Relaxed surfaces of W5Ge3 (I4/mcm)

Miller indices refer to the conventional cell with roughly a = 9.9 Å, c = 5.1 Å. A slab's termination, or an adsorbate's site, needn't be the most stable one. Unless it was free, the lattice is the bulk crystal's, which may come from another functional.

A (110) slab with C added as an adsorbate (CGe24W40), relaxed in RPBE with the first 34 atoms held:
65
Lattice="7.4646 0 0 -3.4681 9.5668 0 0 0 28.7754" pbc="T T F"
Ge -0.425 1.228 6.167
Ge -2.922 8.259 6.198
Ge 1.502 5.984 6.929
Ge 3.341 1.213 6.972
W 2.072 8.845 7.306
W 1.053 3.06 7.351
W 3.474 3.988 7.443
W -0.481 8.004 7.363
W 3.786 6.688 8.249
W 1.111 0.384 8.286
W 5.526 2.063 8.275
W -0.634 5.187 8.329
W 3.712 0.002 9.588
W 2.851 2.374 9.632
Ge 4.733 4.381 9.621
W 2.018 4.803 9.603
W 1.174 7.174 9.581
Ge -1.571 7.508 9.601
Ge 2.963 9.226 9.63
Ge 0.17 2.79 9.68
W 1.049 0.365 11.028
W 5.542 2.018 10.996
W -0.677 5.176 11.002
W 3.837 6.777 10.982
Ge 3.305 1.185 12.024
W 3.704 4.061 12.009
Ge 1.571 5.988 12.007
W -0.574 7.903 11.982
W 1.999 8.833 12.022
W 1.126 3.135 12.066
Ge 7.024 1.201 13.142
Ge 6.148 3.583 13.141
Ge -2.152 5.984 13.134
Ge -3.027 8.366 13.134
W 2.016 0.723 14.246
W 0.299 5.526 14.201
W 2.872 6.448 14.208
W 4.56 1.66 14.284
Ge 2.429 3.618 14.266
Ge 0.705 8.345 14.272
W 0.19 2.792 15.256
W 4.694 4.354 15.304
W -1.572 7.588 15.301
W 2.938 9.196 15.258
Ge -0.658 5.098 16.519
Ge 1.01 0.405 16.643
Ge 5.608 1.998 16.645
Ge 3.763 6.881 16.588
W 2.852 2.404 16.68
W 2.078 4.799 16.682
W 1.054 7.163 16.712
W 0.263 9.566 16.704
W 0.227 2.841 18.016
W 2.893 9.195 18.015
W 4.818 4.181 18.069
W -1.627 7.761 18.073
W 4.475 1.57 18.905
W -0.014 5.499 18.857
W 1.924 0.814 18.987
W 3.403 6.49 18.998
C -2.036 5.904 19.169
Ge 2.426 3.774 19.279
Ge 0.776 8.201 19.28
Ge 6.874 1.382 20.114
Ge -3.085 8.58 20.301

A (110) slab with O added as an adsorbate (Ge24OW40), relaxed in RPBE with the first 34 atoms held:
65
Lattice="7.4646 0 0 -3.4681 9.5668 0 0 0 28.7754" pbc="T T F"
Ge -0.425 1.228 6.167
Ge -2.922 8.259 6.198
Ge 1.502 5.984 6.929
Ge 3.341 1.213 6.972
W 2.072 8.845 7.306
W 1.053 3.06 7.351
W 3.474 3.988 7.443
W -0.481 8.004 7.363
W 3.786 6.688 8.249
W 1.111 0.384 8.286
W 5.526 2.063 8.275
W -0.634 5.187 8.329
W 3.712 0.002 9.588
W 2.851 2.374 9.632
Ge 4.733 4.381 9.621
W 2.018 4.803 9.603
W 1.174 7.174 9.581
Ge -1.571 7.508 9.601
Ge 2.963 9.226 9.63
Ge 0.17 2.79 9.68
W 1.049 0.365 11.028
W 5.542 2.018 10.996
W -0.677 5.176 11.002
W 3.837 6.777 10.982
Ge 3.305 1.185 12.024
W 3.704 4.061 12.009
Ge 1.571 5.988 12.007
W -0.574 7.903 11.982
W 1.999 8.833 12.022
W 1.126 3.135 12.066
Ge 7.024 1.201 13.142
Ge 6.148 3.583 13.141
Ge -2.152 5.984 13.134
Ge -3.027 8.366 13.134
W 0.297 5.516 14.209
W 2.867 6.454 14.188
Ge 0.673 8.406 14.249
W 2.005 0.728 14.29
W 4.571 1.643 14.296
Ge 2.452 3.537 14.254
W 0.193 2.803 15.273
W 4.658 4.372 15.285
W -1.549 7.556 15.293
W 2.926 9.192 15.258
Ge 5.598 2.037 16.636
W 1.97 4.775 16.581
Ge -0.748 5.211 16.569
Ge 3.85 6.718 16.59
W 1.16 7.198 16.587
Ge 1.017 0.354 16.664
W 3.741 0.002 16.772
W 2.837 2.408 16.777
W 0.212 2.832 18.049
W 4.775 4.286 18.049
W -1.572 7.553 18.034
W 2.892 9.249 18.04
W 0.374 5.51 18.774
W 2.959 6.565 18.898
W 4.598 1.667 18.979
W 1.845 0.689 19.075
Ge 2.447 3.958 19.209
Ge 0.785 8.081 19.177
Ge 6.956 1.324 20.183
Ge 4.417 8.306 20.181
O 3.244 1.238 20.307

A (110) slab with O added as an adsorbate (Ge24OW40), relaxed in RPBE with the first 34 atoms held:
65
Lattice="7.4646 0 0 -3.4681 9.5668 0 0 0 28.7754" pbc="T T F"
Ge -0.425 1.228 6.167
Ge -2.922 8.259 6.198
Ge 1.502 5.984 6.929
Ge 3.341 1.213 6.972
W 2.072 8.845 7.306
W 1.053 3.06 7.351
W 3.474 3.988 7.443
W -0.481 8.004 7.363
W 3.786 6.688 8.249
W 1.111 0.384 8.286
W 5.526 2.063 8.275
W -0.634 5.187 8.329
W 3.712 0.002 9.588
W 2.851 2.374 9.632
Ge 4.733 4.381 9.621
W 2.018 4.803 9.603
W 1.174 7.174 9.581
Ge -1.571 7.508 9.601
Ge 2.963 9.226 9.63
Ge 0.17 2.79 9.68
W 1.049 0.365 11.028
W 5.542 2.018 10.996
W -0.677 5.176 11.002
W 3.837 6.777 10.982
Ge 3.305 1.185 12.024
W 3.704 4.061 12.009
Ge 1.571 5.988 12.007
W -0.574 7.903 11.982
W 1.999 8.833 12.022
W 1.126 3.135 12.066
Ge 7.024 1.201 13.142
Ge 6.148 3.583 13.141
Ge -2.152 5.984 13.134
Ge -3.027 8.366 13.134
W 2.002 0.748 14.242
W 0.3 5.489 14.211
W 2.877 6.431 14.23
Ge 0.692 8.366 14.236
W 4.576 1.649 14.296
Ge 2.421 3.586 14.261
W 2.938 9.203 15.244
W 0.174 2.768 15.318
W 4.665 4.347 15.293
W -1.558 7.579 15.269
Ge -0.74 5.279 16.545
Ge 1.022 0.376 16.634
Ge 3.888 6.658 16.624
W 1.185 7.224 16.618
W 3.754 0.01 16.672
Ge 5.585 2.081 16.694
W 2.831 2.409 16.685
W 1.945 4.767 16.669
W -1.548 7.599 18.005
W 2.903 9.157 17.985
W 4.87 4.332 18.117
W 0.226 2.778 18.173
W 0.344 5.583 18.803
W 4.477 1.478 18.914
W 2.867 6.529 18.9
W 1.921 0.717 18.972
Ge 2.572 3.637 19.265
Ge 0.697 8.295 19.284
O -0.93 4.153 19.418
Ge 4.405 8.292 20.138
Ge 6.881 1.147 20.181

A (110) slab with O added as an adsorbate (Ge24OW40), relaxed in RPBE with the first 34 atoms held:
65
Lattice="7.4646 0 0 -3.4681 9.5668 0 0 0 28.7754" pbc="T T F"
Ge -0.425 1.228 6.167
Ge -2.922 8.259 6.198
Ge 1.502 5.984 6.929
Ge 3.341 1.213 6.972
W 2.072 8.845 7.306
W 1.053 3.06 7.351
W 3.474 3.988 7.443
W -0.481 8.004 7.363
W 3.786 6.688 8.249
W 1.111 0.384 8.286
W 5.526 2.063 8.275
W -0.634 5.187 8.329
W 3.712 0.002 9.588
W 2.851 2.374 9.632
Ge 4.733 4.381 9.621
W 2.018 4.803 9.603
W 1.174 7.174 9.581
Ge -1.571 7.508 9.601
Ge 2.963 9.226 9.63
Ge 0.17 2.79 9.68
W 1.049 0.365 11.028
W 5.542 2.018 10.996
W -0.677 5.176 11.002
W 3.837 6.777 10.982
Ge 3.305 1.185 12.024
W 3.704 4.061 12.009
Ge 1.571 5.988 12.007
W -0.574 7.903 11.982
W 1.999 8.833 12.022
W 1.126 3.135 12.066
Ge 7.024 1.201 13.142
Ge 6.148 3.583 13.141
Ge -2.152 5.984 13.134
Ge -3.027 8.366 13.134
W 0.273 5.508 14.241
W 2.87 6.418 14.237
Ge 0.701 8.389 14.241
W 1.991 0.739 14.25
W 4.57 1.69 14.286
Ge 2.45 3.593 14.271
W 2.959 9.194 15.231
W 0.184 2.8 15.288
W 4.72 4.425 15.327
W -1.514 7.554 15.264
Ge 1.039 0.361 16.638
Ge 3.875 6.797 16.604
W 1.17 7.198 16.63
Ge 5.584 2.071 16.66
W 2.852 2.4 16.683
W 2.029 4.783 16.66
Ge -0.621 5.204 16.694
W 0.289 9.565 16.669
W 0.225 2.871 18.026
W 4.7 4.435 17.972
W -1.536 7.524 18.023
W 2.89 9.149 17.959
W 4.517 1.558 18.89
W 2.783 6.487 18.856
W 1.962 0.712 18.951
W 0.216 5.494 19.223
Ge 2.539 3.598 19.276
Ge 0.676 8.361 19.264
Ge 6.953 1.245 20.052
Ge 4.378 8.274 20.109
O -0.17 5.32 20.898
